Relaxed structures: LaNb2Ni9

One point defect at a time was put into LaNb2Ni9: Ni vacancy (10-fold site); Nb vacancy. The perfect cell has 36 atoms. Its lattice was held, and the atoms relaxed.

LaNb2Ni9 (C2/m), relaxed in r2SCAN:
{"group": "C2/m", "cell": {"a": 8.358, "b": 4.825, "c": 8.333, "beta": 109.53}, "sites": [["La", "2a", 0, 0, 0], ["Nb", "4i", 0.1439, 0, 0.4317], ["Ni", "2d", 0, 0.5, 0.5], ["Ni", "4i", 0.0903, 0.5, 0.2636], ["Ni", "4i", 0.1668, 0.5, 0], ["Ni", "8j", 0.1633, 0.2463, 0.7363]]}

LaNb2Ni9 (C2/m), relaxed in PBEsol:
{"group": "C2/m", "cell": {"a": 8.314, "b": 4.8, "c": 8.284, "beta": 109.54}, "sites": [["La", "2a", 0, 0, 0], ["Nb", "4i", 0.1436, 0, 0.4309], ["Ni", "2d", 0, 0.5, 0.5], ["Ni", "4i", 0.0903, 0.5, 0.2631], ["Ni", "4i", 0.1667, 0.5, 0.9998], ["Ni", "8j", 0.1635, 0.2462, 0.7368]]}

A neutral Ni vacancy (10-fold site) in LaNb2Ni9 (C2/m), 36-atom cell, relaxed in r2SCAN:
35
Lattice="0 2.7859 -7.8532 0 8.3576 0 7.2379 4.1788 0" pbc="T T T"
Ni 4.818 8.366 -7.84
Ni 2.428 9.72 -7.833
La 4.836 11.138 -7.832
Ni 1.207 4.865 -5.823
Ni 3.598 4.869 -5.791
Ni 4.797 7.001 -5.803
Ni 1.184 9.054 -5.755
Ni 5.989 9.052 -5.773
Ni 7.236 11.169 -5.782
Ni 6.05 13.247 -5.809
Ni 2.396 11.167 -5.741
Ni 3.587 9.071 -5.628
Nb 2.44 6.954 -4.507
Nb 7.17 6.99 -4.499
Nb 4.848 11.141 -4.466
Ni 0.017 5.553 -3.923
Ni 4.844 5.58 -3.929
Ni 2.095 9.931 -3.749
Nb 2.436 4.234 -3.461
Nb 7.221 12.477 -3.45
Nb 4.797 8.375 -3.354
Ni 0.083 4.082 -2.101
Ni 4.844 4.147 -2.074
Ni 6.152 6.24 -2.101
Ni 1.254 6.266 -2.067
Ni 3.644 6.28 -2.053
Ni 2.439 8.333 -2.09
Ni 3.651 10.43 -2.092
Ni 6.041 10.42 -2.049
La 2.408 4.122 -0.051
Ni 0.044 5.56 -0.004
Ni 7.179 6.99 -0.011
La 0.038 8.388 -0.047
Ni 2.476 9.693 -0.01
Ni 4.845 11.155 -0.012

A neutral Ni vacancy (10-fold site) in LaNb2Ni9 (C2/m), 36-atom cell, relaxed in PBEsol:
35
Lattice="0 2.7714 -7.8072 0 8.3142 0 7.2003 4.1571 0" pbc="T T T"
Ni 4.798 8.329 -7.797
Ni 2.42 9.678 -7.785
La 4.81 11.082 -7.788
Ni 1.201 4.841 -5.789
Ni 3.576 4.843 -5.759
Ni 4.769 6.966 -5.771
Ni 6.016 13.174 -5.78
Ni 1.176 9.005 -5.728
Ni 5.955 9.009 -5.745
Ni 2.383 11.111 -5.717
Ni 7.197 11.11 -5.749
Ni 3.568 9.025 -5.594
Nb 2.424 6.921 -4.476
Nb 7.134 6.956 -4.49
Nb 4.815 11.081 -4.443
Ni 0.015 5.521 -3.898
Ni 4.82 5.551 -3.907
Ni 2.08 9.882 -3.731
Nb 2.423 4.206 -3.427
Nb 7.183 12.416 -3.423
Nb 4.785 8.327 -3.326
Ni 0.101 4.051 -2.084
Ni 4.821 4.124 -2.059
Ni 1.25 6.232 -2.053
Ni 6.136 6.198 -2.086
Ni 2.419 8.295 -2.075
Ni 3.623 10.383 -2.076
Ni 3.629 6.256 -2.039
Ni 6.003 10.359 -2.035
La 2.403 4.114 -0.041
Ni 0.042 5.522 -0.007
Ni 7.166 6.939 -0.013
La 0.031 8.331 -0.045
Ni 2.438 9.66 -0.018
Ni 4.811 11.092 -0.011

A neutral Nb vacancy in LaNb2Ni9 (C2/m), 36-atom cell, relaxed in r2SCAN:
35
Lattice="0 2.7859 -7.8532 0 8.3576 0 7.2379 4.1788 0" pbc="T T T"
Ni 2.392 4.18 -7.852
Ni 4.846 8.359 -7.852
Ni 0 5.567 -7.847
Ni 0 8.365 -7.847
La 0 2.773 -7.621
Ni 1.266 4.941 -5.777
Ni 3.609 4.866 -5.806
Ni 0 6.98 -5.801
Ni 4.745 6.982 -5.778
Ni 1.228 8.969 -5.764
Ni 3.629 9.045 -5.806
Ni 5.972 9.12 -5.777
Ni 2.493 11.161 -5.778
Ni 6.01 13.147 -5.764
Nb 2.415 6.961 -4.413
Nb 4.823 11.14 -4.413
Ni 4.782 5.543 -3.93
Ni 0 5.626 -3.932
Ni 2.456 9.722 -3.93
Nb 2.191 4.049 -3.491
Nb 5.047 8.228 -3.491
Nb 0 8.576 -3.422
Ni 0 4.169 -2.053
Ni 4.813 4.16 -2.078
Ni 1.202 6.324 -2.081
Ni 3.577 6.263 -2.102
Ni 2.425 8.339 -2.078
Ni 3.661 10.442 -2.102
Ni 6.036 10.503 -2.081
Ni 1.19 2.087 -2.04
Ni 6.048 6.266 -2.04
La 2.431 4.188 -0.028
Ni 2.394 6.966 -0.005
La 4.807 8.367 -0.028
Ni 4.844 11.144 -0.005

A neutral Nb vacancy in LaNb2Ni9 (C2/m), 36-atom cell, relaxed in PBEsol:
35
Lattice="0 2.7714 -7.8072 0 8.3142 0 7.2003 4.1571 0" pbc="T T T"
Ni 0 5.534 -7.8
Ni 0 8.324 -7.804
La 0 2.761 -7.59
Ni 3.59 4.841 -5.775
Ni 0 6.944 -5.769
Ni 3.611 8.998 -5.775
Ni 1.256 4.907 -5.747
Ni 4.728 6.947 -5.749
Ni 1.218 8.93 -5.736
Ni 5.944 9.064 -5.747
Ni 2.472 11.104 -5.749
Ni 5.982 13.087 -5.736
Nb 2.402 6.926 -4.402
Nb 4.799 11.083 -4.402
Ni 4.758 5.518 -3.908
Ni 0 5.591 -3.909
Ni 2.442 9.675 -3.908
Nb 2.202 4.041 -3.453
Nb 4.999 8.198 -3.453
Nb 0 8.513 -3.395
Ni 4.786 4.137 -2.063
Ni 3.558 6.229 -2.082
Ni 1.198 6.288 -2.065
Ni 2.415 8.294 -2.063
Ni 3.642 10.386 -2.082
Ni 6.003 10.445 -2.065
Ni 1.185 2.077 -2.027
Ni 0 4.146 -2.037
Ni 6.016 6.234 -2.027
Ni 2.383 1.384 -0.001
La 2.414 4.165 -0.023
Ni 4.818 5.541 -0.001
Ni 2.382 6.931 -0.004
La 4.786 8.322 -0.023
Ni 4.818 11.088 -0.004
